Relaxed structures: P4/nmm NdSF(001) on Fd-3m Si(110)

4 cells of NdSF(001) on 3 of Si(110), with [110] along [001]; the film is strained by +3.6% and −2.3% in the plane and −0.5% along its normal. The learned potential PET-MAD placed the film on the substrate, for up to three pairs of terminations. DFT then relaxed up to 6 Å on each side of the interface, with the rest of the substrate held and the rest of the film rigid, and the same atoms of each slab alone.

The interface (24 F, 6 H, 24 Nd, 24 S and 72 Si atoms), relaxed in r2SCAN+rVV10:
150
Lattice="0 5.431 0 -11.5209 0 0 0 0 57.6" pbc="T T F"
H -11.513 2.223 7.045
H -7.673 2.223 7.045
H -3.832 2.223 7.045
H -9.589 4.58 7.045
H -5.749 4.58 7.045
H -1.909 4.58 7.045
Si -9.593 0.02 8.26
Si -5.753 0.02 8.26
Si -1.913 0.02 8.26
Si -11.513 1.355 8.261
Si -7.672 1.355 8.261
Si -3.832 1.355 8.261
Si -11.515 2.723 10.161
Si -7.675 2.723 10.161
Si -3.834 2.723 10.161
Si -9.594 4.077 10.159
Si -5.754 4.077 10.159
Si -1.914 4.077 10.159
Si -9.599 0.004 12.075
Si -5.758 0.004 12.075
Si -1.918 0.004 12.075
Si -11.517 1.359 12.073
Si -7.677 1.359 12.073
Si -3.836 1.359 12.073
Si -7.681 2.716 13.988
Si -3.84 2.716 13.988
Si 0 2.716 13.988
Si -9.601 4.073 13.988
Si -5.76 4.073 13.988
Si -1.92 4.073 13.988
Si -9.601 0 15.908
Si -5.76 0 15.908
Si -1.92 0 15.908
Si -7.681 1.358 15.908
Si -3.84 1.358 15.908
Si 0 1.358 15.908
Si -7.681 2.716 17.828
Si -3.84 2.716 17.828
Si 0 2.716 17.828
Si -9.601 4.073 17.828
Si -5.76 4.073 17.828
Si -1.92 4.073 17.828
Si -9.601 0 19.748
Si -5.76 0 19.748
Si -1.92 0 19.748
Si -7.681 1.358 19.748
Si -3.84 1.358 19.748
Si 0 1.358 19.748
Si -7.681 2.716 21.669
Si -3.84 2.716 21.669
Si 0 2.716 21.669
Si -9.601 4.073 21.669
Si -5.76 4.073 21.669
Si -1.92 4.073 21.669
Si -9.601 0 23.589
Si -5.76 0 23.589
Si -1.92 0 23.589
Si -7.681 1.358 23.589
Si -3.84 1.358 23.589
Si 0 1.358 23.589
Si -7.679 2.706 25.532
Si -3.843 2.725 25.506
Si -0.004 2.707 25.531
Si -9.602 4.048 25.509
Si -5.752 4.082 25.512
Si -1.933 4.081 25.512
Si -5.698 0.036 27.405
Si -1.989 0.035 27.405
Si -7.668 1.276 27.43
Si -0.019 1.276 27.429
Si -3.843 1.477 27.48
Si -9.604 5.369 27.461
Si -7.477 2.781 29.208
Si -0.212 2.781 29.208
Si -9.605 3.852 29.313
Si -5.715 4.27 29.387
Si -1.973 4.27 29.387
Si -3.844 2.77 29.465
S -6.972 2.028 31.293
S -0.718 2.028 31.293
S -9.606 4.82 31.316
S -3.846 4.903 31.906
Nd -6.661 4.795 32.29
Nd -1.031 4.795 32.29
Nd -9.606 2.11 32.43
Nd -3.846 2.134 32.423
F -10.991 0.728 33.846
F -8.222 0.728 33.846
F -5.462 0.836 33.903
F -2.23 0.837 33.903
F -5.413 3.407 33.896
F -2.279 3.407 33.896
F -11.018 3.468 33.859
F -8.194 3.468 33.859
Nd -3.846 4.84 35.37
Nd -6.756 2.112 35.505
Nd -0.936 2.112 35.505
Nd -9.607 4.826 35.48
S -9.607 2.113 36.301
S -3.846 2.113 36.301
S -6.727 4.828 36.301
S -0.966 4.828 36.301
S -6.727 2.112 38.349
S -0.967 2.112 38.349
S -9.607 4.827 38.349
S -3.847 4.827 38.349
Nd -9.608 2.111 39.197
Nd -3.848 2.111 39.197
Nd -6.728 4.826 39.197
Nd -0.968 4.826 39.197
F -11.049 0.752 40.758
F -8.168 0.756 40.759
F -5.288 0.752 40.758
F -2.407 0.756 40.759
F -11.048 3.471 40.759
F -8.168 3.468 40.758
F -5.287 3.471 40.759
F -2.408 3.468 40.758
Nd -6.727 2.113 42.319
Nd -0.966 2.113 42.319
Nd -9.607 4.828 42.319
Nd -3.846 4.828 42.319
S -9.607 2.113 43.167
S -3.846 2.113 43.167
S -6.727 4.828 43.167
S -0.966 4.828 43.167
S -6.727 2.112 45.215
S -0.967 2.112 45.215
S -9.607 4.827 45.215
S -3.847 4.827 45.215
Nd -9.612 2.109 46.108
Nd -3.852 2.109 46.108
Nd -6.732 4.825 46.108
Nd -0.972 4.825 46.108
F -8.166 0.748 47.739
F -2.406 0.748 47.739
F -11.05 0.754 47.739
F -5.29 0.754 47.739
F -11.046 3.464 47.739
F -8.17 3.469 47.739
F -5.286 3.464 47.739
F -2.41 3.469 47.739
Nd -6.731 2.107 49.386
Nd -0.971 2.107 49.386
Nd -9.611 4.822 49.386
Nd -3.851 4.822 49.386
S -9.611 2.111 50.334
S -3.851 2.111 50.334
S -6.731 4.826 50.334
S -0.971 4.826 50.334

The strained slab of P4/nmm NdSF(001) alone (24 F, 24 Nd and 24 S atoms), relaxed in r2SCAN+rVV10:
72
Lattice="0 5.431 0 -11.5209 0 0 0 0 33.6" pbc="T T F"
S -6.729 2.111 7.428
S -0.969 2.111 7.428
S -9.61 4.827 7.428
S -3.849 4.827 7.428
Nd -9.61 2.111 8.366
Nd -3.849 2.111 8.366
Nd -6.73 4.827 8.366
Nd -0.969 4.827 8.366
F -11.05 0.753 9.931
F -8.169 0.753 9.931
F -5.29 0.753 9.931
F -2.409 0.753 9.931
F -11.05 3.469 9.931
F -8.17 3.469 9.931
F -5.289 3.469 9.931
F -2.409 3.469 9.931
Nd -6.73 2.111 11.489
Nd -0.969 2.111 11.489
Nd -9.61 4.827 11.489
Nd -3.849 4.827 11.489
S -9.61 2.111 12.343
S -3.85 2.111 12.343
S -6.73 4.827 12.343
S -0.97 4.827 12.343
S -6.73 2.11 14.391
S -0.97 2.11 14.391
S -9.611 4.826 14.391
S -3.85 4.826 14.391
Nd -9.612 2.109 15.239
Nd -3.851 2.109 15.239
Nd -6.732 4.825 15.239
Nd -0.971 4.825 15.239
F -11.052 0.751 16.799
F -8.171 0.754 16.801
F -5.292 0.751 16.799
F -2.411 0.754 16.801
F -11.051 3.47 16.801
F -8.172 3.466 16.799
F -5.291 3.47 16.801
F -2.411 3.466 16.799
Nd -6.73 2.111 18.361
Nd -0.97 2.111 18.361
Nd -9.61 4.827 18.361
Nd -3.85 4.827 18.361
S -9.61 2.111 19.209
S -3.85 2.111 19.209
S -6.73 4.827 19.209
S -0.97 4.827 19.209
S -6.73 2.11 21.257
S -0.97 2.11 21.257
S -9.611 4.826 21.257
S -3.85 4.826 21.257
Nd -9.616 2.108 22.149
Nd -3.855 2.108 22.149
Nd -6.735 4.823 22.149
Nd -0.975 4.823 22.149
F -8.17 0.747 23.781
F -2.409 0.747 23.781
F -11.054 0.752 23.78
F -5.293 0.752 23.78
F -11.05 3.462 23.781
F -8.174 3.468 23.78
F -5.289 3.462 23.781
F -2.413 3.468 23.78
Nd -6.734 2.105 25.428
Nd -0.974 2.105 25.428
Nd -9.615 4.821 25.428
Nd -3.854 4.821 25.428
S -9.615 2.109 26.376
S -3.854 2.109 26.376
S -6.734 4.825 26.376
S -0.974 4.825 26.376
